Relaxed structures from a DFT study of CH2N adsorbed on Al-terminated Al3Ta(110)

They can include metastable forms and reference structures, such as a clean host or a free molecule. Learned potentials proposed many of the starting structures, and made any amorphous part.

A slab (Al66CH2NTa18), relaxed in rev-vdW-DF2 with the first 48 atoms held:
88
Lattice="10.8783 0 0 -2.7196 12.8247 0 0 0 25" pbc="T T F"
Al 1.36 2.138 6
Al 4.079 2.138 6
Al 6.799 2.138 6
Al 9.518 2.138 6
Al -1.36 6.412 6
Al 1.36 6.412 6
Al 4.079 6.412 6
Al 6.799 6.412 6
Al -1.36 10.687 6
Al 1.36 10.687 6
Al 4.079 10.687 6
Al 6.799 10.687 6
Al 0 0 7.36
Ta 2.72 0 7.36
Al 5.439 0 7.36
Ta 8.159 0 7.36
Ta 0 4.275 7.36
Al 2.72 4.275 7.36
Ta 5.439 4.275 7.36
Al 8.159 4.275 7.36
Al 0 8.55 7.36
Ta 2.72 8.55 7.36
Al 5.439 8.55 7.36
Ta 8.159 8.55 7.36
Al 1.36 2.138 8.72
Al 4.079 2.138 8.72
Al 6.799 2.138 8.72
Al 9.518 2.138 8.72
Al -1.36 6.412 8.72
Al 1.36 6.412 8.72
Al 4.079 6.412 8.72
Al 6.799 6.412 8.72
Al -1.36 10.687 8.72
Al 1.36 10.687 8.72
Al 4.079 10.687 8.72
Al 6.799 10.687 8.72
Ta 0 0 10.079
Al 2.72 0 10.079
Ta 5.439 0 10.079
Al 8.159 0 10.079
Al 0 4.275 10.079
Ta 2.72 4.275 10.079
Al 5.439 4.275 10.079
Ta 8.159 4.275 10.079
Ta 0 8.55 10.079
Al 2.72 8.55 10.079
Ta 5.439 8.55 10.079
Al 8.159 8.55 10.079
Al 1.367 2.148 11.4
Al 4.082 2.131 11.413
Al 6.796 2.131 11.411
Al 9.509 2.15 11.4
Al -1.356 6.407 11.429
Al 1.354 6.408 11.43
Al 4.075 6.414 11.419
Al 6.805 6.413 11.42
Al -1.359 10.689 11.411
Al 1.362 10.693 11.409
Al 4.08 10.691 11.409
Al 6.796 10.688 11.411
Ta 5.437 4.253 12.76
Ta 2.719 8.561 12.776
Ta 8.161 8.559 12.774
Ta 0.002 12.81 12.792
Ta 5.437 12.817 12.785
Ta 0 4.302 12.906
Al 0 8.571 12.937
Al 5.441 0 13.014
Al 2.748 4.282 12.993
Al 8.13 4.281 12.992
Al 5.44 8.55 13
Al 8.157 12.8 13.016
Al 1.375 2.107 14.017
Al 4.09 2.137 14.049
Al 6.79 2.138 14.049
Al 9.503 2.107 14.015
Al 4.077 10.682 14.046
Al 4.127 6.394 14.064
Al 6.753 6.394 14.063
Al 1.529 6.491 14.088
Al 9.35 6.488 14.088
Al -1.366 10.683 14.062
Al 1.371 10.684 14.058
Al 6.8 10.681 14.051
N 0.001 5.662 14.806
C 0.001 4.394 15.369
H 0.918 4.084 15.89
H 9.962 4.085 15.89

A slab (Al66CH2NTa18), relaxed in rev-vdW-DF2 with the first 48 atoms held:
88
Lattice="10.8783 0 0 -2.7196 12.8247 0 0 0 25" pbc="T T F"
Al 1.36 2.138 6
Al 4.079 2.138 6
Al 6.799 2.138 6
Al 9.518 2.138 6
Al -1.36 6.412 6
Al 1.36 6.412 6
Al 4.079 6.412 6
Al 6.799 6.412 6
Al -1.36 10.687 6
Al 1.36 10.687 6
Al 4.079 10.687 6
Al 6.799 10.687 6
Al 0 0 7.36
Ta 2.72 0 7.36
Al 5.439 0 7.36
Ta 8.159 0 7.36
Ta 0 4.275 7.36
Al 2.72 4.275 7.36
Ta 5.439 4.275 7.36
Al 8.159 4.275 7.36
Al 0 8.55 7.36
Ta 2.72 8.55 7.36
Al 5.439 8.55 7.36
Ta 8.159 8.55 7.36
Al 1.36 2.138 8.72
Al 4.079 2.138 8.72
Al 6.799 2.138 8.72
Al 9.518 2.138 8.72
Al -1.36 6.412 8.72
Al 1.36 6.412 8.72
Al 4.079 6.412 8.72
Al 6.799 6.412 8.72
Al -1.36 10.687 8.72
Al 1.36 10.687 8.72
Al 4.079 10.687 8.72
Al 6.799 10.687 8.72
Ta 0 0 10.079
Al 2.72 0 10.079
Ta 5.439 0 10.079
Al 8.159 0 10.079
Al 0 4.275 10.079
Ta 2.72 4.275 10.079
Al 5.439 4.275 10.079
Ta 8.159 4.275 10.079
Ta 0 8.55 10.079
Al 2.72 8.55 10.079
Ta 5.439 8.55 10.079
Al 8.159 8.55 10.079
Al 1.361 2.134 11.412
Al 4.079 2.134 11.412
Al 6.798 2.134 11.408
Al 9.516 2.133 11.41
Al -1.353 6.413 11.397
Al 1.359 6.416 11.445
Al 4.078 6.424 11.431
Al 6.797 6.408 11.411
Al -1.358 10.688 11.412
Al 1.364 10.675 11.426
Al 4.082 10.686 11.418
Al 6.8 10.69 11.406
Ta -0.004 4.271 12.774
Ta 5.434 4.253 12.783
Ta 8.164 8.569 12.765
Ta 0.002 12.82 12.789
Ta 5.436 12.823 12.78
Ta 2.726 8.495 12.887
Al 10.876 0.001 12.998
Al 2.711 4.262 12.977
Al 8.151 4.256 12.992
Al -0.018 8.53 13.008
Al 5.468 8.552 12.966
Al 2.72 12.812 13.004
Al 6.799 2.124 14.045
Al 9.522 2.138 14.048
Al 9.442 6.415 14.023
Al 6.792 10.693 14.045
Al 1.351 2.128 14.058
Al 4.076 2.119 14.054
Al 4.247 6.333 14.081
Al 6.836 6.428 14.054
Al -1.362 10.691 14.051
Al 1.364 10.69 14.079
Al 4.078 10.694 14.07
Al 1.163 6.306 14.203
N 2.832 7.365 14.696
C 1.968 7.259 15.82
H 1.447 8.186 16.1
H 2.335 6.664 16.666

A slab (Al66CH2NTa18), relaxed in rev-vdW-DF2 with the first 48 atoms held:
88
Lattice="10.8783 0 0 -2.7196 12.8247 0 0 0 25" pbc="T T F"
Al 1.36 2.138 6
Al 4.079 2.138 6
Al 6.799 2.138 6
Al 9.518 2.138 6
Al -1.36 6.412 6
Al 1.36 6.412 6
Al 4.079 6.412 6
Al 6.799 6.412 6
Al -1.36 10.687 6
Al 1.36 10.687 6
Al 4.079 10.687 6
Al 6.799 10.687 6
Al 0 0 7.36
Ta 2.72 0 7.36
Al 5.439 0 7.36
Ta 8.159 0 7.36
Ta 0 4.275 7.36
Al 2.72 4.275 7.36
Ta 5.439 4.275 7.36
Al 8.159 4.275 7.36
Al 0 8.55 7.36
Ta 2.72 8.55 7.36
Al 5.439 8.55 7.36
Ta 8.159 8.55 7.36
Al 1.36 2.138 8.72
Al 4.079 2.138 8.72
Al 6.799 2.138 8.72
Al 9.518 2.138 8.72
Al -1.36 6.412 8.72
Al 1.36 6.412 8.72
Al 4.079 6.412 8.72
Al 6.799 6.412 8.72
Al -1.36 10.687 8.72
Al 1.36 10.687 8.72
Al 4.079 10.687 8.72
Al 6.799 10.687 8.72
Ta 0 0 10.079
Al 2.72 0 10.079
Ta 5.439 0 10.079
Al 8.159 0 10.079
Al 0 4.275 10.079
Ta 2.72 4.275 10.079
Al 5.439 4.275 10.079
Ta 8.159 4.275 10.079
Ta 0 8.55 10.079
Al 2.72 8.55 10.079
Ta 5.439 8.55 10.079
Al 8.159 8.55 10.079
Al 1.356 2.136 11.412
Al 4.082 2.135 11.412
Al 6.801 2.135 11.41
Al 9.515 2.136 11.412
Al -1.354 6.411 11.418
Al 1.369 6.408 11.438
Al 4.071 6.409 11.437
Al 6.793 6.412 11.42
Al -1.36 10.69 11.412
Al 1.358 10.685 11.412
Al 4.08 10.684 11.411
Al 6.8 10.688 11.409
Ta 2.718 8.559 12.746
Ta 2.716 0.012 12.799
Ta 8.161 -0.001 12.788
Ta -0.006 4.275 12.779
Ta 5.444 4.275 12.779
Ta 8.161 8.56 12.79
Al 2.72 4.271 12.922
Al -0.002 0.006 13
Al 5.44 0.001 13.005
Al 8.158 4.278 13.002
Al 0.006 8.544 13.015
Al 5.434 8.542 13.014
Al 6.798 2.143 14.044
Al 9.514 2.143 14.046
Al -1.354 10.691 14.047
Al 1.371 10.68 14.05
Al 4.069 10.676 14.047
Al 6.793 10.687 14.046
Al 1.356 2.151 14.058
Al 4.086 2.151 14.056
Al 1.332 6.401 14.148
Al 4.106 6.402 14.148
Al 6.815 6.399 14.062
Al 9.503 6.399 14.061
N 2.72 6.172 15.483
C 2.719 5.989 16.754
H 1.781 5.909 17.323
H 3.656 5.911 17.324
